Relaxed structures from a DFT study of the fcc Cu(111) / about 5 Å of melt-quenched TiN / fcc Cu(111) junction

They can include metastable forms and reference structures, such as a clean host or a free molecule. Learned potentials proposed many of the starting structures, and made any amorphous part.

The stack (Cu140N18Ti18), relaxed in r2SCAN under constraints:
176
Lattice="8.7588 0 0 2.1897 8.8496 0 0 0 38" pbc="T T F"
Cu 2.92 0 6.5
Cu 7.299 0 6.5
Cu 0.73 1.264 6.5
Cu 5.109 1.264 6.5
Cu 2.92 2.528 6.5
Cu 7.299 2.528 6.5
Cu 5.109 3.793 6.5
Cu 9.489 3.793 6.5
Cu 2.92 5.057 6.5
Cu 7.299 5.057 6.5
Cu 5.109 6.321 6.5
Cu 9.489 6.321 6.5
Cu 2.92 7.585 6.5
Cu 7.299 7.585 6.5
Cu 1.46 0 8.564
Cu 5.839 0 8.564
Cu 3.65 1.264 8.564
Cu 8.029 1.264 8.564
Cu 1.46 2.528 8.564
Cu 5.839 2.528 8.564
Cu 3.65 3.793 8.564
Cu 8.029 3.793 8.564
Cu 1.46 5.057 8.564
Cu 5.839 5.057 8.564
Cu 3.65 6.321 8.564
Cu 8.029 6.321 8.564
Cu 5.839 7.585 8.564
Cu 10.219 7.585 8.564
Cu 4.385 0.003 10.622
Cu 8.755 0.005 10.646
Cu 2.183 1.266 10.614
Cu 6.581 1.267 10.615
Cu 4.391 2.531 10.616
Cu 8.76 2.535 10.617
Cu 2.174 3.811 10.597
Cu 6.568 3.803 10.629
Cu 4.383 5.06 10.609
Cu 8.747 5.066 10.633
Cu 2.183 6.342 10.62
Cu 6.578 6.323 10.639
Cu 4.379 7.589 10.618
Cu 8.753 7.595 10.629
Cu 2.903 2.572 12.607
Cu 2.921 5.07 12.635
Cu 2.911 0.011 12.659
Cu 0.721 1.278 12.71
Cu 5.156 1.265 12.666
Cu 7.3 2.538 12.671
Cu 5.102 3.815 12.702
Cu 9.479 3.79 12.684
Cu 5.112 6.317 12.667
Cu 9.48 6.331 12.679
Cu 2.93 7.601 12.714
Cu 7.283 7.569 12.726
Cu 9.463 8.816 12.718
Cu 7.29 5.042 12.753
Cu 3.679 1.371 14.558
Cu 7.937 1.191 14.693
Cu 5.82 2.648 14.741
Cu 1.502 5.055 14.671
Cu 3.651 6.287 14.722
Cu 1.554 2.57 14.795
Cu 3.661 3.838 14.794
Cu 8.113 3.779 14.816
Cu 8.069 6.253 14.825
Cu 5.706 7.599 14.751
Cu 10.262 7.551 14.84
Cu 7.919 8.787 14.82
Cu 1.47 0.125 14.864
Cu 5.84 5.142 14.889
N 7.35 2.484 16.19
N 7.346 8.705 16.727
Ti 3.327 0.684 16.969
Ti 9.036 1.61 16.983
Ti 3.366 7.455 17.017
Ti 5.916 1.686 17.244
Ti 1.279 4.971 17.16
Ti 6.52 6.822 17.189
Ti 9.104 7.903 17.193
Ti 7.499 4.055 17.449
Ti 4.215 4.234 17.4
N 8.435 6.041 17.62
N 4.003 2.303 17.841
N 2.946 5.706 17.785
N 5.846 5.056 17.907
N 10.899 8.741 17.936
N 9.363 3.259 17.978
N 5.016 7.961 18.038
N 6.759 2.366 18.91
Ti 2.221 2.717 19.305
N 8.068 8.297 19.327
Ti 3.607 8.632 19.541
Ti 7.564 0.402 19.597
Ti 8.824 6.374 19.748
Ti 4.86 2.156 19.784
N 3.992 3.912 19.821
Ti 2.839 5.696 19.788
Ti 5.616 5.159 19.868
Ti 6.198 8.092 19.866
N 3.236 0.988 20.04
Ti 8.389 3.322 19.952
N 1.252 4.587 20.015
N 10.59 7.409 20.079
N 0.545 1.564 20.239
N 4.625 6.793 20.323
N 7.405 5.155 20.559
Cu 3.782 1.023 22.035
Cu 3.888 3.597 21.953
Cu 1.588 4.757 22.044
Cu 10.385 7.349 22.041
Cu 8.228 1.032 22.128
Cu 1.581 2.232 22.11
Cu 8.179 8.604 22.052
Cu 6.064 2.224 22.182
Cu 3.941 6.101 22.192
Cu 8.154 6.048 22.27
Cu 6.116 4.685 22.374
Cu 6.037 7.322 22.369
Cu 3.844 8.564 22.365
Cu 8.217 3.491 22.512
Cu 4.547 2.298 24.15
Cu 2.371 3.539 24.109
Cu 2.37 6.066 24.124
Cu 6.787 1.001 24.221
Cu 4.548 4.794 24.233
Cu 8.947 7.342 24.188
Cu 6.77 8.643 24.233
Cu 2.403 1.025 24.251
Cu 8.99 2.217 24.342
Cu 8.977 4.83 24.327
Cu 2.355 8.569 24.25
Cu 6.746 3.499 24.406
Cu 6.755 6.05 24.362
Cu 4.566 7.314 24.356
Cu 0.937 0.978 26.341
Cu 5.302 1.034 26.28
Cu 3.106 2.286 26.291
Cu 0.936 3.533 26.327
Cu 5.263 3.538 26.336
Cu 3.087 4.802 26.27
Cu 9.687 6.086 26.319
Cu 3.089 7.314 26.325
Cu 7.497 7.351 26.321
Cu 5.312 8.6 26.335
Cu 9.671 8.591 26.312
Cu 7.498 2.251 26.362
Cu 7.502 4.798 26.373
Cu 5.286 6.051 26.362
Cu 3.84 1.013 28.384
Cu 8.22 1.013 28.384
Cu 1.651 2.278 28.384
Cu 6.03 2.278 28.384
Cu 3.84 3.542 28.384
Cu 8.22 3.542 28.384
Cu 1.651 4.806 28.384
Cu 6.03 4.806 28.384
Cu 3.84 6.07 28.384
Cu 8.22 6.07 28.384
Cu 6.03 7.335 28.384
Cu 10.41 7.335 28.384
Cu 3.84 8.599 28.384
Cu 8.22 8.599 28.384
Cu 2.381 1.013 30.449
Cu 6.76 1.013 30.449
Cu 4.57 2.278 30.449
Cu 8.95 2.278 30.449
Cu 2.381 3.542 30.449
Cu 6.76 3.542 30.449
Cu 4.57 4.806 30.449
Cu 8.95 4.806 30.449
Cu 2.381 6.07 30.449
Cu 6.76 6.07 30.449
Cu 4.57 7.335 30.449
Cu 8.95 7.335 30.449
Cu 2.381 8.599 30.449
Cu 6.76 8.599 30.449

The stack (Cu140N18Ti18), relaxed in r2SCAN under constraints:
176
Lattice="8.7588 0 0 2.1897 8.8496 0 0 0 38" pbc="T T F"
Cu 2.92 0 6.5
Cu 7.299 0 6.5
Cu 0.73 1.264 6.5
Cu 5.109 1.264 6.5
Cu 2.92 2.528 6.5
Cu 7.299 2.528 6.5
Cu 5.109 3.793 6.5
Cu 9.489 3.793 6.5
Cu 2.92 5.057 6.5
Cu 7.299 5.057 6.5
Cu 5.109 6.321 6.5
Cu 9.489 6.321 6.5
Cu 2.92 7.585 6.5
Cu 7.299 7.585 6.5
Cu 1.46 0 8.564
Cu 5.839 0 8.564
Cu 3.65 1.264 8.564
Cu 8.029 1.264 8.564
Cu 1.46 2.528 8.564
Cu 5.839 2.528 8.564
Cu 3.65 3.793 8.564
Cu 8.029 3.793 8.564
Cu 1.46 5.057 8.564
Cu 5.839 5.057 8.564
Cu 3.65 6.321 8.564
Cu 8.029 6.321 8.564
Cu 5.839 7.585 8.564
Cu 10.219 7.585 8.564
Cu 4.373 0.01 10.639
Cu 8.754 0.02 10.622
Cu 6.555 1.269 10.642
Cu 4.351 2.508 10.624
Cu 8.747 2.529 10.642
Cu 6.556 3.781 10.599
Cu 4.369 5.05 10.612
Cu 8.798 5.052 10.592
Cu 2.209 6.323 10.63
Cu 6.573 6.322 10.59
Cu 4.361 7.637 10.576
Cu 8.765 7.579 10.616
Cu 2.181 1.293 10.668
Cu 2.203 3.794 10.667
Cu 5.037 6.423 12.532
Cu 5.058 3.711 12.625
Cu 7.371 5.044 12.561
Cu 7.286 7.577 12.648
Cu 2.919 0.043 12.727
Cu 0.727 1.266 12.741
Cu 5.093 1.274 12.749
Cu 7.273 2.539 12.728
Cu 9.496 3.746 12.704
Cu 9.51 6.302 12.695
Cu 2.915 7.611 12.681
Cu 9.485 8.842 12.658
Cu 2.94 5.049 12.776
Cu 2.909 2.53 12.86
Cu 5.797 5.144 14.277
Cu 5.871 0.004 14.693
Cu 8.029 1.255 14.732
Cu 8.001 3.848 14.74
Cu 1.423 4.965 14.736
Cu 7.949 6.375 14.748
Cu 5.813 7.582 14.748
Cu 10.191 7.61 14.707
Cu 3.649 6.333 14.813
Cu 3.684 8.823 14.82
Cu 1.484 2.41 14.943
Cu 5.882 2.544 14.918
Cu 3.728 1.202 15.007
Cu 3.658 3.774 14.986
N 9.074 4.552 16.414
N 2.423 7.181 16.355
Ti 5.816 5.146 16.583
N 6.334 3.239 16.734
N 3.991 4.555 16.986
Ti 7.097 8.177 17.023
Ti 9.625 6.326 17.083
N 0.898 2.035 17.197
Ti 8.496 0.209 17.329
Ti 2.107 3.838 17.327
Ti 2.577 1.057 17.352
Ti 8.068 3.207 17.504
Ti 4.733 2.819 17.732
Ti 3.675 6.545 17.729
N 8.886 7.976 17.726
N 5.916 6.688 17.779
N 3.535 8.575 18.429
N 4.46 0.648 18.465
N 1.913 5.483 18.598
N 7.756 1.432 18.894
N 2.73 2.721 18.874
N 7.863 4.252 19.189
Ti 1.117 1.602 19.417
Ti 5.669 7.896 19.431
Ti 6.139 5.319 19.506
Ti 8.541 8.6 19.564
N 5.147 3.449 19.69
N 4.332 6.263 19.815
Ti 3.32 4.513 19.893
Ti 8.98 5.759 19.96
N 7.368 6.929 20.042
Ti 3.929 1.722 20.134
Ti 6.989 2.706 20.106
Ti 3.088 7.724 20.316
N 9.934 7.593 20.524
N 2.323 0.441 20.609
Cu 1.062 3.788 21.993
Cu 7.523 7.409 22.039
Cu 1.105 1.217 22.201
Cu 5.527 1.168 22.16
Cu 5.396 3.695 22.176
Cu 9.874 8.775 22.155
Cu 7.596 4.905 22.254
Cu 5.339 6.191 22.254
Cu 9.886 6.286 22.302
Cu 5.465 8.822 22.272
Cu 7.739 2.43 22.411
Cu 3.217 2.588 22.425
Cu 3.2 5.015 22.426
Cu 3.316 7.534 22.732
Cu 8.34 8.739 24.234
Cu 8.374 1.125 24.338
Cu 4.004 1.213 24.33
Cu 6.172 2.437 24.326
Cu 6.157 4.958 24.312
Cu 8.32 6.257 24.276
Cu 6.151 7.514 24.256
Cu 1.737 2.494 24.354
Cu 3.992 3.723 24.429
Cu 8.362 3.738 24.384
Cu 1.746 4.997 24.388
Cu 1.845 0.021 24.488
Cu 4.007 6.199 24.511
Cu 10.488 7.508 24.465
Cu 6.881 1.168 26.387
Cu 4.713 2.442 26.431
Cu 9.061 2.445 26.426
Cu 2.498 3.727 26.432
Cu 6.883 3.711 26.411
Cu 9.057 4.997 26.433
Cu 6.875 6.247 26.381
Cu 9.04 7.507 26.434
Cu 6.886 8.771 26.383
Cu 2.529 1.23 26.462
Cu 4.719 4.964 26.476
Cu 2.498 6.249 26.468
Cu 4.715 7.521 26.454
Cu 2.51 8.778 26.463
Cu 1.043 1.197 28.49
Cu 5.423 1.197 28.49
Cu 3.233 2.461 28.49
Cu 7.612 2.461 28.49
Cu 1.043 3.726 28.49
Cu 5.423 3.726 28.49
Cu 3.233 4.99 28.49
Cu 7.612 4.99 28.49
Cu 5.423 6.254 28.49
Cu 9.802 6.254 28.49
Cu 3.233 7.518 28.49
Cu 7.612 7.518 28.49
Cu 5.423 8.783 28.49
Cu 9.802 8.783 28.49
Cu 3.963 1.197 30.555
Cu 8.342 1.197 30.555
Cu 1.773 2.461 30.555
Cu 6.152 2.461 30.555
Cu 3.963 3.726 30.555
Cu 8.342 3.726 30.555
Cu 1.773 4.99 30.555
Cu 6.152 4.99 30.555
Cu 3.963 6.254 30.555
Cu 8.342 6.254 30.555
Cu 6.152 7.518 30.555
Cu 10.532 7.518 30.555
Cu 3.963 8.783 30.555
Cu 8.342 8.783 30.555

The stack (Cu140N18Ti18), relaxed in r2SCAN under constraints:
176
Lattice="8.7588 0 0 2.1897 8.8496 0 0 0 38" pbc="T T F"
Cu 2.92 0 6.5
Cu 7.299 0 6.5
Cu 0.73 1.264 6.5
Cu 5.109 1.264 6.5
Cu 2.92 2.528 6.5
Cu 7.299 2.528 6.5
Cu 5.109 3.793 6.5
Cu 9.489 3.793 6.5
Cu 2.92 5.057 6.5
Cu 7.299 5.057 6.5
Cu 5.109 6.321 6.5
Cu 9.489 6.321 6.5
Cu 2.92 7.585 6.5
Cu 7.299 7.585 6.5
Cu 1.46 0 8.564
Cu 5.839 0 8.564
Cu 3.65 1.264 8.564
Cu 8.029 1.264 8.564
Cu 1.46 2.528 8.564
Cu 5.839 2.528 8.564
Cu 3.65 3.793 8.564
Cu 8.029 3.793 8.564
Cu 1.46 5.057 8.564
Cu 5.839 5.057 8.564
Cu 3.65 6.321 8.564
Cu 8.029 6.321 8.564
Cu 5.839 7.585 8.564
Cu 10.219 7.585 8.564
Cu 0.006 0.018 10.618
Cu 4.382 0.019 10.604
Cu 2.18 1.268 10.616
Cu 6.563 1.302 10.632
Cu 4.365 2.54 10.623
Cu 2.163 3.782 10.637
Cu 6.59 3.801 10.633
Cu 4.366 5.056 10.611
Cu 2.187 6.322 10.596
Cu 6.589 6.304 10.608
Cu 4.392 7.592 10.606
Cu 8.778 7.586 10.593
Cu 8.751 2.534 10.688
Cu 8.768 5.044 10.659
Cu 7.286 0.039 12.618
Cu 5.156 3.798 12.638
Cu 2.873 5.04 12.646
Cu 5.126 6.301 12.619
Cu 2.923 7.573 12.63
Cu 7.32 7.602 12.589
Cu 2.916 0.008 12.675
Cu 0.743 1.251 12.745
Cu 5.072 1.302 12.698
Cu 2.884 2.496 12.693
Cu 9.497 6.319 12.679
Cu 7.286 2.556 12.815
Cu 7.33 5.049 12.767
Cu 9.459 3.76 12.863
Cu 3.744 3.762 14.548
Cu 3.69 6.269 14.646
Cu 5.89 7.57 14.6
Cu 10.183 7.69 14.646
Cu 5.81 0.031 14.67
Cu 8.032 6.431 14.732
Cu 8.076 1.273 14.773
Cu 1.43 5.104 14.82
Cu 5.835 5.089 14.784
Cu 3.664 8.706 14.795
Cu 3.652 1.177 14.929
Cu 1.533 2.501 14.906
Cu 5.786 2.473 14.918
Cu 7.912 3.805 15.089
Ti 2.189 6.787 16.838
N 2.1 2.449 16.888
Ti 3.195 4.212 16.869
N 1.389 5.061 16.851
Ti 6.849 0.291 16.981
Ti 5.302 7.374 16.995
Ti 1.068 0.859 17.09
N 7.494 4.04 17.054
Ti 8.177 5.801 17.313
N 3.926 6.147 17.534
N 8.143 1.582 17.862
Ti 3.74 1.655 17.878
Ti 9.291 3.471 17.862
N 9.774 7.655 18.057
N 6.642 6.689 18.161
N 5.58 0.898 18.339
Ti 6.457 2.856 18.307
N 4.348 3.464 18.333
N 4.667 8.833 18.282
Ti 4.996 5.198 19
N 8.793 5.169 19.165
Ti 3.752 7.311 19.421
Ti 6.473 8.534 19.535
Ti 7.272 0.253 19.558
N 1.25 2.938 19.72
N 6.466 4.135 19.906
Ti 1.53 1.092 20.022
N 3.107 5.469 19.994
Ti 10.014 6.477 20.005
N 3.456 1.445 20.145
Ti 3.061 3.454 20.112
Ti 7.246 6.089 20.127
N 5.427 6.909 20.322
N 8.252 7.786 20.328
Ti 8.289 3.602 20.435
N 2.403 8.366 20.364
Cu 5.813 4.317 21.955
Cu 3.44 5.604 22.032
Cu 3.501 0.778 22.127
Cu 5.649 6.96 22.247
Cu 3.41 8.219 22.236
Cu 7.939 8.191 22.222
Cu 7.938 0.713 22.29
Cu 5.785 1.871 22.366
Cu 1.353 1.958 22.541
Cu 1.331 4.394 22.487
Cu 7.956 5.555 22.534
Cu 3.618 3.209 22.579
Cu 10.051 6.876 22.58
Cu 7.902 3.085 22.756
Cu 4.991 5.624 24.217
Cu 4.957 0.588 24.31
Cu 4.97 8.221 24.272
Cu 0.596 0.58 24.445
Cu 2.858 6.911 24.387
Cu 7.137 6.952 24.379
Cu 9.329 8.199 24.444
Cu 2.839 1.863 24.501
Cu 5.078 3.132 24.458
Cu 2.821 4.433 24.502
Cu 7.165 1.794 24.565
Cu 9.412 3.142 24.616
Cu 7.155 4.425 24.57
Cu 9.368 5.66 24.582
Cu 4.288 6.934 26.449
Cu 2.08 0.59 26.504
Cu 6.429 0.582 26.537
Cu 4.293 1.866 26.508
Cu 4.303 4.416 26.491
Cu 2.103 5.679 26.545
Cu 6.439 5.698 26.512
Cu 8.619 6.939 26.53
Cu 2.074 8.169 26.497
Cu 6.437 8.211 26.465
Cu 8.655 1.842 26.556
Cu 2.118 3.137 26.562
Cu 6.469 3.127 26.56
Cu 8.645 4.405 26.586
Cu 3.544 0.601 28.582
Cu 7.924 0.601 28.582
Cu 1.355 1.865 28.582
Cu 5.734 1.865 28.582
Cu 3.544 3.129 28.582
Cu 7.924 3.129 28.582
Cu 1.355 4.394 28.582
Cu 5.734 4.394 28.582
Cu 3.544 5.658 28.582
Cu 7.924 5.658 28.582
Cu 5.734 6.922 28.582
Cu 10.113 6.922 28.582
Cu 3.544 8.186 28.582
Cu 7.924 8.186 28.582
Cu 0.625 0.601 30.646
Cu 5.004 0.601 30.646
Cu 2.814 1.865 30.646
Cu 7.194 1.865 30.646
Cu 5.004 3.129 30.646
Cu 9.383 3.129 30.646
Cu 2.814 4.394 30.646
Cu 7.194 4.394 30.646
Cu 5.004 5.658 30.646
Cu 9.383 5.658 30.646
Cu 2.814 6.922 30.646
Cu 7.194 6.922 30.646
Cu 5.004 8.186 30.646
Cu 9.383 8.186 30.646

One of the parted halves (Cu70N18Ti18), relaxed in r2SCAN with the first 28 atoms held:
106
Lattice="8.7588 0 0 2.1897 8.8496 0 0 0 38" pbc="T T F"
Cu 2.92 0 6.5
Cu 7.299 0 6.5
Cu 0.73 1.264 6.5
Cu 5.109 1.264 6.5
Cu 2.92 2.528 6.5
Cu 7.299 2.528 6.5
Cu 5.109 3.793 6.5
Cu 9.489 3.793 6.5
Cu 2.92 5.057 6.5
Cu 7.299 5.057 6.5
Cu 5.109 6.321 6.5
Cu 9.489 6.321 6.5
Cu 2.92 7.585 6.5
Cu 7.299 7.585 6.5
Cu 1.46 0 8.564
Cu 5.839 0 8.564
Cu 3.65 1.264 8.564
Cu 8.029 1.264 8.564
Cu 1.46 2.528 8.564
Cu 5.839 2.528 8.564
Cu 3.65 3.793 8.564
Cu 8.029 3.793 8.564
Cu 1.46 5.057 8.564
Cu 5.839 5.057 8.564
Cu 3.65 6.321 8.564
Cu 8.029 6.321 8.564
Cu 5.839 7.585 8.564
Cu 10.219 7.585 8.564
Cu 4.386 0.012 10.64
Cu 8.754 0.003 10.612
Cu 2.195 1.274 10.619
Cu 6.553 1.267 10.636
Cu 8.746 2.531 10.611
Cu 2.194 3.794 10.632
Cu 6.557 3.792 10.626
Cu 4.382 5.064 10.638
Cu 8.743 5.061 10.587
Cu 2.196 6.311 10.608
Cu 6.566 6.335 10.633
Cu 4.388 7.598 10.606
Cu 8.761 7.599 10.613
Cu 4.385 2.528 10.662
Cu 0.732 1.262 12.65
Cu 9.439 3.818 12.633
Cu 9.476 6.3 12.613
Cu 2.939 7.566 12.627
Cu 2.925 0.005 12.685
Cu 7.291 0.016 12.69
Cu 2.931 2.535 12.721
Cu 7.26 2.514 12.688
Cu 5.085 3.8 12.727
Cu 2.929 5.053 12.724
Cu 7.263 5.058 12.668
Cu 5.1 6.355 12.698
Cu 7.333 7.594 12.702
Cu 5.091 1.239 12.8
Cu 1.43 2.64 14.607
Cu 10.247 7.536 14.578
Cu 8.089 1.233 14.737
Cu 7.865 3.787 14.722
Cu 1.471 5.107 14.733
Cu 3.653 8.784 14.73
Cu 5.712 2.547 14.824
Cu 5.784 5.125 14.755
Cu 8.049 6.26 14.76
Cu 5.949 7.614 14.756
Cu 3.509 1.265 14.915
Cu 3.636 6.324 14.891
Cu 8.12 8.845 14.938
Cu 3.603 3.823 14.983
N 8.714 2.549 16.188
Ti 9 4.442 16.947
N 6.526 0.139 16.97
Ti 1.627 1.716 16.968
Ti 4.76 7.605 17.006
Ti 10.521 8.1 16.986
Ti 4.681 1.006 17.149
Ti 5.7 4.536 17.219
Ti 7.899 7.102 17.227
Ti 7.272 1.982 17.323
Ti 2.734 5.19 17.595
N 9.881 6.359 17.716
N 5.341 2.721 17.933
N 1.804 3.437 17.858
N 7.377 5.156 17.882
N 4.527 5.909 17.945
N 3.459 8.808 17.897
N 6.347 8.163 18.029
N 7.923 2.321 19.223
Ti 3.385 2.837 19.252
Ti 4.926 8.797 19.517
Ti 0.144 0.462 19.587
Ti 9.602 3.414 19.671
N 2.72 4.8 19.678
Ti 6.023 2.462 19.788
Ti 10.135 6.499 19.829
Ti 7.483 8.297 19.825
Ti 7.094 5.362 19.887
Ti 4.3 5.966 19.935
N 4.514 1.185 20.003
N 1.777 1.749 20.008
N 9.394 8.284 19.97
N 3.283 7.572 20.181
N 5.559 4.197 20.251
N 6.119 7.005 20.307
N 8.87 5.144 20.466

One of the parted halves (Cu70), relaxed in r2SCAN with the first 28 atoms held:
70
Lattice="8.7588 0 0 2.1897 8.8496 0 0 0 38" pbc="T T F"
Cu 3.84 1.013 28.384
Cu 8.22 1.013 28.384
Cu 1.651 2.278 28.384
Cu 6.03 2.278 28.384
Cu 3.84 3.542 28.384
Cu 8.22 3.542 28.384
Cu 1.651 4.806 28.384
Cu 6.03 4.806 28.384
Cu 3.84 6.07 28.384
Cu 8.22 6.07 28.384
Cu 6.03 7.335 28.384
Cu 10.41 7.335 28.384
Cu 3.84 8.599 28.384
Cu 8.22 8.599 28.384
Cu 2.381 1.013 30.449
Cu 6.76 1.013 30.449
Cu 4.57 2.278 30.449
Cu 8.95 2.278 30.449
Cu 2.381 3.542 30.449
Cu 6.76 3.542 30.449
Cu 4.57 4.806 30.449
Cu 8.95 4.806 30.449
Cu 2.381 6.07 30.449
Cu 6.76 6.07 30.449
Cu 4.57 7.335 30.449
Cu 8.95 7.335 30.449
Cu 2.381 8.599 30.449
Cu 6.76 8.599 30.449
Cu 3.841 0.997 22.225
Cu 8.22 0.997 22.225
Cu 1.651 2.261 22.224
Cu 6.03 2.261 22.224
Cu 3.841 3.525 22.225
Cu 8.22 3.526 22.223
Cu 1.651 4.79 22.225
Cu 6.03 4.79 22.224
Cu 3.841 6.054 22.224
Cu 8.22 6.054 22.224
Cu 6.03 7.318 22.224
Cu 10.41 7.318 22.225
Cu 3.841 8.583 22.224
Cu 8.22 8.582 22.225
Cu 2.383 1.005 24.267
Cu 6.763 1.005 24.267
Cu 4.573 2.269 24.267
Cu 8.953 2.269 24.266
Cu 2.383 3.533 24.267
Cu 6.763 3.533 24.266
Cu 4.573 4.797 24.267
Cu 8.952 4.797 24.266
Cu 2.383 6.062 24.267
Cu 6.763 6.062 24.266
Cu 4.573 7.326 24.266
Cu 8.953 7.326 24.267
Cu 2.384 8.59 24.267
Cu 6.763 8.59 24.267
Cu 0.922 1.009 26.326
Cu 5.302 1.009 26.326
Cu 3.112 2.273 26.326
Cu 7.491 2.273 26.326
Cu 0.922 3.538 26.326
Cu 5.302 3.537 26.326
Cu 3.112 4.802 26.326
Cu 7.491 4.802 26.326
Cu 5.302 6.066 26.326
Cu 9.681 6.066 26.326
Cu 3.112 7.33 26.326
Cu 7.491 7.33 26.326
Cu 5.302 8.594 26.326
Cu 9.681 8.595 26.326

One of the parted halves (Cu70), relaxed in r2SCAN with the first 28 atoms held:
70
Lattice="8.7588 0 0 2.1897 8.8496 0 0 0 38" pbc="T T F"
Cu 2.92 0 6.5
Cu 7.299 0 6.5
Cu 0.73 1.264 6.5
Cu 5.109 1.264 6.5
Cu 2.92 2.528 6.5
Cu 7.299 2.528 6.5
Cu 5.109 3.793 6.5
Cu 9.489 3.793 6.5
Cu 2.92 5.057 6.5
Cu 7.299 5.057 6.5
Cu 5.109 6.321 6.5
Cu 9.489 6.321 6.5
Cu 2.92 7.585 6.5
Cu 7.299 7.585 6.5
Cu 1.46 0 8.564
Cu 5.839 0 8.564
Cu 3.65 1.264 8.564
Cu 8.029 1.264 8.564
Cu 1.46 2.528 8.564
Cu 5.839 2.528 8.564
Cu 3.65 3.793 8.564
Cu 8.029 3.793 8.564
Cu 1.46 5.057 8.564
Cu 5.839 5.057 8.564
Cu 3.65 6.321 8.564
Cu 8.029 6.321 8.564
Cu 5.839 7.585 8.564
Cu 10.219 7.585 8.564
Cu 4.378 0.002 10.624
Cu 8.758 0.002 10.624
Cu 2.189 1.266 10.625
Cu 6.567 1.266 10.624
Cu 4.377 2.53 10.624
Cu 8.758 2.53 10.624
Cu 2.189 3.794 10.625
Cu 6.568 3.794 10.623
Cu 4.378 5.058 10.622
Cu 8.759 5.058 10.623
Cu 2.19 6.323 10.623
Cu 6.569 6.323 10.622
Cu 4.379 7.588 10.623
Cu 8.758 7.587 10.623
Cu 2.917 0.004 12.685
Cu 7.297 0.003 12.683
Cu 0.728 1.267 12.686
Cu 5.106 1.267 12.685
Cu 2.917 2.531 12.687
Cu 7.296 2.532 12.683
Cu 5.106 3.795 12.682
Cu 9.488 3.795 12.684
Cu 2.918 5.06 12.684
Cu 7.298 5.06 12.68
Cu 5.107 6.325 12.68
Cu 9.488 6.324 12.682
Cu 2.918 7.589 12.683
Cu 7.297 7.589 12.681
Cu 1.461 0.008 14.728
Cu 5.841 0.008 14.725
Cu 3.651 1.272 14.73
Cu 8.03 1.273 14.727
Cu 1.461 2.537 14.73
Cu 5.84 2.538 14.726
Cu 3.651 3.801 14.728
Cu 8.03 3.802 14.725
Cu 1.461 5.065 14.726
Cu 5.84 5.066 14.721
Cu 3.651 6.33 14.725
Cu 8.03 6.33 14.723
Cu 5.84 7.594 14.724
Cu 10.22 7.594 14.725

One of the parted halves (Cu70N18Ti18), relaxed in r2SCAN with the first 28 atoms held:
106
Lattice="8.7588 0 0 2.1897 8.8496 0 0 0 38" pbc="T T F"
Cu 1.043 1.197 28.49
Cu 5.423 1.197 28.49
Cu 3.233 2.461 28.49
Cu 7.612 2.461 28.49
Cu 1.043 3.726 28.49
Cu 5.423 3.726 28.49
Cu 3.233 4.99 28.49
Cu 7.612 4.99 28.49
Cu 5.423 6.254 28.49
Cu 9.802 6.254 28.49
Cu 3.233 7.518 28.49
Cu 7.612 7.518 28.49
Cu 5.423 8.783 28.49
Cu 9.802 8.783 28.49
Cu 3.963 1.197 30.555
Cu 8.342 1.197 30.555
Cu 1.773 2.461 30.555
Cu 6.152 2.461 30.555
Cu 3.963 3.726 30.555
Cu 8.342 3.726 30.555
Cu 1.773 4.99 30.555
Cu 6.152 4.99 30.555
Cu 3.963 6.254 30.555
Cu 8.342 6.254 30.555
Cu 6.152 7.518 30.555
Cu 10.532 7.518 30.555
Cu 3.963 8.783 30.555
Cu 8.342 8.783 30.555
Ti 4.941 4.081 15.903
N 1.955 6.704 16.395
N 8.684 4.041 16.525
N 3.274 3.629 16.57
N 5.813 2.617 16.657
N 5.283 5.636 16.876
Ti 9.231 5.81 17.124
N 0.333 1.316 17.231
Ti 7.623 2.719 17.321
Ti 1.561 3.23 17.391
Ti 3.269 5.87 17.448
N 8.291 7.52 17.391
Ti 6.381 7.179 17.453
Ti 10.199 8.401 17.532
Ti 2.015 0.297 17.653
Ti 4.18 2.101 17.694
N 1.572 4.911 18.583
N 6.065 8.844 18.604
N 3.049 7.87 18.681
Ti 5.532 4.651 18.79
N 2.242 2.106 18.902
N 7.249 0.703 19.105
N 7.374 3.628 19.084
N 6.601 6.355 19.251
Ti 8.004 8.104 19.354
N 4.693 2.84 19.47
N 3.915 5.534 19.515
Ti 0.602 0.977 19.602
Ti 2.019 6.506 19.796
Ti 2.907 3.853 19.858
Ti 4.788 7.342 19.859
Ti 6.512 2.194 20.074
Ti 7.937 5.255 20.13
Ti 3.537 1.193 20.164
N 8.992 6.915 20.55
N 1.928 0.097 20.895
Cu 5.388 1.147 22.25
Cu 1.056 3.749 22.158
Cu 7.603 7.46 22.164
Cu 3.24 7.556 22.202
Cu 9.794 8.838 22.223
Cu 1.08 1.265 22.288
Cu 7.672 2.451 22.306
Cu 5.42 3.686 22.291
Cu 3.201 5.078 22.263
Cu 5.453 6.167 22.347
Cu 9.768 6.23 22.279
Cu 3.234 2.589 22.381
Cu 5.48 8.699 22.383
Cu 7.543 4.877 22.493
Cu 8.357 1.176 24.349
Cu 1.756 4.994 24.341
Cu 3.966 6.285 24.341
Cu 10.539 7.523 24.294
Cu 8.351 8.763 24.318
Cu 3.965 1.212 24.371
Cu 6.161 2.449 24.355
Cu 1.764 2.466 24.38
Cu 8.375 3.698 24.429
Cu 3.963 3.775 24.39
Cu 8.345 6.251 24.376
Cu 6.191 7.505 24.369
Cu 3.972 8.789 24.382
Cu 6.129 4.969 24.46
Cu 2.509 1.194 26.443
Cu 6.882 1.183 26.41
Cu 9.07 2.438 26.449
Cu 4.694 2.465 26.425
Cu 2.495 3.724 26.422
Cu 9.079 4.989 26.446
Cu 2.5 6.255 26.407
Cu 6.889 6.256 26.446
Cu 4.7 7.516 26.426
Cu 9.082 7.514 26.416
Cu 2.503 8.768 26.424
Cu 6.893 8.782 26.424
Cu 6.886 3.712 26.451
Cu 4.677 5.002 26.458
